Relaxed structures: amorphous Hf72Y28 oxide

A learned potential made each cell by melting and quenching, and DFT then relaxed it at 0 K.

A cell of the glass, with its volume free (Hf26O67Y10), relaxed in r2SCAN+rVV10:
103
Lattice="11.0566 0 0 0 11.0566 0 0 0 11.0566" pbc="T T T"
Hf 1.741 4.915 0.149
O 10.286 2.06 0.172
Hf 8.887 3.569 0.324
Y 10.097 6.685 0.263
O 8.678 10.454 0.422
O 5.816 8.375 0.608
O 5.685 2.67 0.767
Hf 3.74 2.027 0.943
O 2.943 8.894 0.94
O 4.749 0.199 1.11
Y 7.018 0.801 1.133
O 8.635 8.032 1.202
O 0.248 8.777 1.154
Hf 0.704 1.678 1.444
O 8.806 5.244 1.394
O 5.785 5.253 1.458
O 2.738 5.93 1.7
O 1.347 3.615 1.801
O 7.966 2.711 1.973
O 2.453 0.932 2.125
Hf 9.599 9.811 2.133
O 11.023 6.465 2.252
O 10.741 0.328 2.419
Y 5.259 7.121 2.36
Hf 1.581 7.594 2.445
O 4.074 3.132 2.577
Hf 6.306 3.636 2.621
O 7.93 10.675 2.89
Hf 2.748 4.456 3.179
Y 8.767 6.425 3.248
Y 3.288 10.31 3.356
O 3.592 7.939 3.466
O 6.873 7.614 3.603
O 1.294 9.11 3.823
O 9.576 8.7 3.917
O 7.173 4.872 4.034
O 4.405 5.284 4.129
O 5.301 10.535 4.116
O 1.772 6.196 4.18
O 5.938 2.538 4.266
Y 7.254 9.488 4.623
O 1.763 3.607 4.721
O 3.192 0.782 4.926
O 9.88 5.43 4.926
O 10.952 0.385 5.34
Hf 3.481 6.868 5.276
Hf 10.928 9.432 5.253
Hf 5.129 1.052 5.413
Hf 5.928 4.304 5.573
Hf 0.664 5.079 5.56
Y 1.524 1.69 5.923
O 6.979 0.233 5.982
O 3.528 8.663 6.064
Y 9.032 1.183 6.211
O 7.794 3.057 6.187
O 4.58 3.045 6.374
O 10.766 3.292 6.367
O 5.001 6.092 6.443
O 9.185 9.82 6.357
Hf 8.906 4.727 6.643
O 2.222 5.966 6.719
O 0.057 8.028 6.731
O 8.305 6.651 6.883
O 6.839 8.656 6.971
O 1.924 10.956 7.347
O 4.813 0.146 7.356
O 6.84 4.8 7.457
O 10.798 5.429 7.482
Hf 9.17 8.256 7.702
Hf 3.452 9.677 7.705
Hf 6.311 6.823 7.943
O 2.008 2.648 7.988
Y 3.683 4.229 8.05
Hf 6.617 10.416 7.952
O 7.882 1.057 8.121
O 10.816 1.557 8.39
Hf 1.034 6.813 8.384
Hf 0.114 3.624 8.528
O 9.148 3.722 8.462
Hf 7.232 2.952 8.639
O 2.23 8.347 8.731
O 5.066 8.922 8.832
O 8.423 9.687 8.957
Hf 1.587 0.863 9.083
O 5.294 3.096 9.115
O 1.753 4.944 9.085
O 4.955 5.88 9.233
O 10.468 7.748 9.257
O 7.677 7.3 9.403
Y 9.391 0.537 9.754
O 3.004 10.518 9.793
O 0.374 10.614 10.076
O 7.411 4.413 10.196
O 6.376 10.581 10.201
O 7.858 1.996 10.413
O 10.763 4.535 10.537
Hf 1.461 9.009 10.597
Hf 5.475 4.544 10.661
O 1.305 6.865 10.67
Hf 7.578 8.815 10.725
O 1.977 1.876 10.815
Hf 4.596 9.747 10.826
O 3.486 3.958 10.914

A cell of the glass, with its volume free (Hf26O67Y10), relaxed in r2SCAN+rVV10:
103
Lattice="10.9275 0 0 0 10.9275 0 0 0 10.9275" pbc="T T T"
Hf 8.356 6.128 0.113
O 8.23 4.194 0.199
O 2.914 2.608 0.37
O 1.124 4.585 0.428
Hf 0.722 6.583 0.415
O 3.025 9.611 0.353
O 4.734 7.877 0.515
O 9.722 7.689 0.59
O 6.33 10.696 0.645
Y 9.849 1.559 0.664
O 10.219 10.253 0.788
Hf 3.141 4.504 0.915
O 5.154 4.609 0.937
O 2.637 6.493 1.201
Hf 6.4 8.738 1.174
Hf 1.271 10.36 1.183
O 7.105 6.671 1.641
O 1.089 8.391 1.663
Hf 6.175 1.602 1.802
O 4.276 1.089 2.102
O 8.192 1.241 2.133
O 10.773 6.051 2.244
Hf 3.279 8.124 2.207
O 10.085 3.065 2.257
O 8.036 9.092 2.382
O 0.617 0.84 2.469
Hf 5.951 5.292 2.644
O 6.803 3.383 2.664
Y 10.046 8.093 2.783
O 2.536 4.382 2.897
O 5.152 9.131 2.906
O 2.632 10.036 2.93
Hf 0.481 4.347 3.078
O 4.497 6.605 3.173
Hf 8.539 2.97 3.551
Hf 8.094 10.635 3.613
O 6.247 0.588 3.674
Hf 4.267 10.876 3.793
O 2.422 7.571 4.141
O 10.04 9.945 4.136
O 4.86 4.274 4.249
O 9.581 4.564 4.169
O 6.977 5.95 4.333
Hf 0.297 0.744 4.427
Hf 3.096 5.566 4.538
O 9.093 1.338 4.604
O 0.692 2.689 4.707
O 1.045 5.29 4.851
O 9.381 7.499 4.883
Y 5.844 7.931 4.95
O 7.554 9.549 5.208
O 4.18 9.437 5.385
O 7.59 3.508 5.512
Hf 8.791 5.775 5.503
O 1.618 10.734 5.59
O 4.29 1.02 5.699
Hf 5.952 4.701 5.837
Hf 2.252 8.71 5.81
O 4.561 6.248 5.961
O 2.885 4.192 6.2
Hf 9.341 9.174 6.197
Hf 0.673 3.93 6.409
O 0.347 8.649 6.537
O 9.917 0.059 6.844
Y 8.331 1.675 6.771
O 7.188 6.171 6.793
Hf 3.657 2.399 6.943
O 2.323 7.014 6.915
O 10.07 5.474 6.988
O 10.005 2.944 7.147
O 5.873 8.637 7.057
Hf 4.839 10.364 7.24
O 6.673 0.32 7.496
O 1.75 2.14 7.518
O 5.04 3.95 7.517
Hf 3.387 5.573 7.882
O 2.938 9.556 7.865
O 8.695 8.345 7.953
Y 0.945 10.822 7.997
Y 0.364 7.02 8.103
O 1.393 4.834 8.164
Hf 6.827 7.471 8.362
O 4.261 1.315 8.492
O 7.43 2.571 8.733
O 4.77 6.922 8.78
Y 9.195 4.08 8.906
O 0.088 9.123 9.196
O 7.297 5.707 9.336
O 5.128 9.976 9.324
Hf 6.71 0.691 9.486
Y 1.526 3.061 9.671
O 3.576 4.532 9.654
O 2.009 7.203 9.674
Hf 3.668 8.384 9.724
Y 5.862 4.027 9.78
O 10.16 5.971 9.849
O 8.561 0.173 9.87
O 10.4 2.647 9.88
Hf 9.353 9.247 10.172
O 1.477 0.596 10.294
O 7.443 8.205 10.301
Y 3.783 0.743 10.716
O 5.767 2.043 10.761

A cell of the glass, with its volume free (Hf26O67Y10), relaxed in r2SCAN+rVV10:
103
Lattice="11.1243 0 0 0 11.1243 0 0 0 11.1243" pbc="T T T"
O 7.002 3.054 0.151
O 4.256 3.157 0.154
O 8.776 5.75 0.391
Hf 3.537 11.117 0.431
O 6.168 5.98 0.603
O 9.721 2.925 0.799
O 10.92 10.697 1.015
O 9.569 8.45 1.066
O 3.608 7.335 1.177
O 0.168 4.957 1.402
Y 4.255 5.254 1.443
O 4.425 9.757 1.622
Hf 8.907 10.336 1.618
O 5.125 1.132 1.722
Y 7.675 7.157 1.71
O 2.542 0.937 1.963
O 7.174 9.254 1.967
Hf 6.744 2.517 2.083
O 7.618 0.67 2.291
Y 0.086 7.153 2.261
O 1.568 9.001 2.551
Hf 10.347 3.52 2.652
O 2.868 3.825 2.843
O 5.457 3.766 2.855
Hf 5.869 10.557 2.854
Hf 3.301 8.198 3.008
Y 0.8 11.007 2.962
Hf 3.77 2.063 3.098
O 8.388 3.012 3.162
O 1.779 6.547 3.332
O 0.289 2.061 3.464
O 4.305 6.233 3.618
O 9.693 10.562 3.551
O 10.241 5.166 3.739
O 7.456 6.35 3.681
O 9.724 7.76 3.982
O 4.331 9.867 4.005
O 5.751 1.393 4.071
Hf 2.598 5.155 4.333
Y 8.359 1.149 4.52
Y 5.968 5.144 4.645
O 7.231 10.175 4.574
O 2.907 1.286 4.743
Hf 9.018 5.984 5.011
Hf 8.872 9.222 5.043
O 2.815 8.216 5.132
O 1.079 10.475 5.163
O 1.283 3.992 5.309
Hf 0.825 2.096 5.604
O 9.962 2.053 5.608
O 4.645 3.585 5.639
Hf 3.162 10.301 5.551
O 7.79 4.521 5.715
Hf 5.435 1.705 6.098
O 2.927 5.598 6.346
O 7.366 1.676 6.438
O 8.184 7.683 6.399
O 4.976 8.725 6.585
O 9.589 10.338 6.559
O 4.49 0.125 6.738
O 9.97 5.463 6.785
O 5.362 6.093 6.785
Hf 3.378 7.507 6.965
O 11.047 8 7.011
O 1.42 0.805 7.147
Hf 0.503 9.899 7.07
Y 9.04 3.256 7.188
O 2.522 9.431 7.382
O 0.275 3.026 7.472
Hf 4.412 4.409 7.521
Y 1.003 5.124 7.507
Hf 6.362 7.736 7.64
O 4.87 2.44 7.93
Hf 9.601 7.117 8.103
O 2.735 3.951 8.529
O 2.188 6.853 8.515
O 6.682 9.533 8.464
Y 8.451 10.696 8.548
Y 4.48 10.03 8.616
O 9.766 1.496 8.809
O 7.652 6.577 8.847
Hf 0.704 1.496 8.874
O 4.572 7.736 8.936
O 0.261 10.537 9.053
O 7.213 1.48 9.189
O 5.687 4.425 9.16
O 10.764 5.972 9.244
O 9.478 8.747 9.291
O 8.787 3.931 9.495
Hf 5.531 2.319 9.825
O 0.499 3.292 10.062
O 4.891 0.451 10.156
O 2.285 1.395 10.183
Hf 7.228 5.182 10.229
Hf 8.718 1.994 10.442
Hf 2.473 3.52 10.43
Hf 2.834 7.475 10.38
O 2.971 9.58 10.366
Hf 10.876 9.301 10.672
Hf 10.375 4.74 10.774
O 8.721 11.094 10.848
O 2.702 5.419 10.919
O 0.924 7.8 11.107
